Relaxed crystal structures

TiO2 (P42/mnm), relaxed in PBEsol:
{"group": "P4_2/mnm", "cell": {"a": 4.591, "c": 2.939}, "sites": [["Ti", "2a", 0, 0, 0], ["O", "4f", 0.3045, 0.3045, 0]]}

TiO2 (C2/m), relaxed in r2SCAN:
{"group": "C2/m", "cell": {"a": 14.163, "b": 2.963, "c": 4.702, "beta": 91.49}, "sites": [["Ti", "2a", 0, 0, 0], ["Ti", "4i", 0.1582, 0.5, 0.5158], ["O", "4i", 0.0982, 0, 0.3043], ["O", "4i", 0.0633, 0.5, 0.812], ["O", "4i", 0.2245, 0, 0.7007]]}

TiO2 (Pbcn), relaxed in r2SCAN:
{"group": "Pbcn", "cell": {"a": 4.564, "b": 5.493, "c": 29.789}, "sites": [["Ti", "4a", 0, 0, 0], ["Ti", "8d", 0.0008, 0.2911, 0.0835], ["Ti", "8d", 0.0008, 0.5774, 0.1672], ["Ti", "4c", 0, 0.8972, 0.25], ["O", "8d", 0.6995, 0.7808, 0.0258], ["O", "8d", 0.3002, 0.5094, 0.0577], ["O", "8d", 0.7006, 0.0693, 0.1097], ["O", "8d", 0.2957, 0.8011, 0.1407], ["O", "8d", 0.7129, 0.3482, 0.1937], ["O", "8d", 0.2751, 0.1001, 0.223]]}

TiO2 (Pbcn), relaxed in r2SCAN:
{"group": "Pbcn", "cell": {"a": 4.552, "b": 5.504, "c": 19.841}, "sites": [["Ti", "4a", 0, 0, 0], ["Ti", "8d", 0.0009, 0.2869, 0.1257], ["Ti", "4c", 0, 0.6057, 0.25], ["O", "8d", 0.7026, 0.7777, 0.0396], ["O", "8d", 0.2941, 0.5116, 0.0857], ["O", "8d", 0.7136, 0.0566, 0.1655], ["O", "8d", 0.2746, 0.8091, 0.2093]]}

TiO2 (Pbcn), relaxed in r2SCAN:
{"group": "Pbcn", "cell": {"a": 4.559, "b": 5.498, "c": 24.816}, "sites": [["Ti", "8d", 0.0012, 0.1459, 0.0502], ["Ti", "8d", 0.0006, 0.4323, 0.1506], ["Ti", "4c", 0, 0.7514, 0.25], ["O", "8d", 0.2991, 0.3649, 0.019], ["O", "8d", 0.7012, 0.9234, 0.0816], ["O", "8d", 0.295, 0.656, 0.1188], ["O", "8d", 0.7132, 0.2023, 0.1824], ["O", "8d", 0.275, 0.9544, 0.2175]]}

TiO2 (P21/c), relaxed in r2SCAN:
{"group": "P2_1/c", "cell": {"a": 7.549, "b": 4.539, "c": 5.518, "beta": 101.98}, "sites": [["Ti", "2a", 0, 0, 0], ["Ti", "4e", 0.3345, -0.0002, 0.7777], ["O", "4e", 0.1097, 0.7164, 0.2643], ["O", "4e", 0.2235, 0.2759, 0.5442], ["O", "4e", 0.4458, 0.7311, 0.6011]]}

Ti24O47(O2) (Amm2), relaxed in r2SCAN:
{"group": "Amm2", "cell": {"a": 8.86, "b": 13.029, "c": 13.086}, "sites": [["Ti", "2a", 0, 0, 0], ["Ti", "2a", 0, 0, 0.491], ["Ti", "2b", 0.5, 0, 0.2275], ["Ti", "2b", 0.5, 0, 0.7308], ["Ti", "4c", 0.1679, 0, 0.7367], ["Ti", "4c", 0.1692, 0, 0.242], ["Ti", "4c", 0.3324, 0, 0.9847], ["Ti", "4c", 0.334, 0, 0.4837], ["Ti", "4d", 0, 0.2491, 0.2236], ["Ti", "4e", 0.5, 0.2486, 0.9879], ["Ti", "8f", 0.1674, 0.2499, 0.9783], ["Ti", "8f", 0.3331, 0.2495, 0.2335], ["O", "2a", 0, 0, 0.1387], ["O", "2a", 0, 0, 0.3333], ["O", "2a", 0, 0, 0.6374], ["O", "4c", 0.3287, 0, 0.8321], ["O", "4c", 0.3332, 0, 0.1377], ["O", "4c", 0.333, 0, 0.6382], ["O", "4c", 0.3335, 0, 0.3331], ["O", "4d", 0, 0.0548, 0.831], ["O", "4d", 0, 0.2485, 0.0787], ["O", "4d", 0, 0.2484, 0.8843], ["O", "4e", 0.5, 0.0972, 0.4845], ["O", "4e", 0.5, 0.0971, 0.983], ["O", "4e", 0.5, 0.1513, 0.2324], ["O", "4e", 0.5, 0.1522, 0.7338], ["O", "8f", 0.1657, 0.151, 0.2333], ["O", "8f", 0.1667, 0.0977, 0.4847], ["O", "8f", 0.1683, 0.0972, 0.9884], ["O", "8f", 0.1717, 0.156, 0.7242], ["O", "8f", 0.3318, 0.2495, 0.8843], ["O", "8f", 0.3351, 0.2485, 0.0789]]}

TiV4O12 (R-3), relaxed in r2SCAN:
{"group": "R-3", "cell": {"a": 9.018, "c": 22.418}, "sites": [["Ti", "6c", 0, 0, 0.1351], ["V", "6c", 0, 0, 0.6317], ["V", "18f", 0.2758, -0.0003, 0.251], ["O", "18f", 0.1539, 0.9632, 0.1909], ["O", "18f", 0.1949, 0.1534, 0.091], ["O", "18f", 0.0202, 0.8417, 0.6891], ["O", "18f", 0.8457, 0.8205, 0.5937]]}
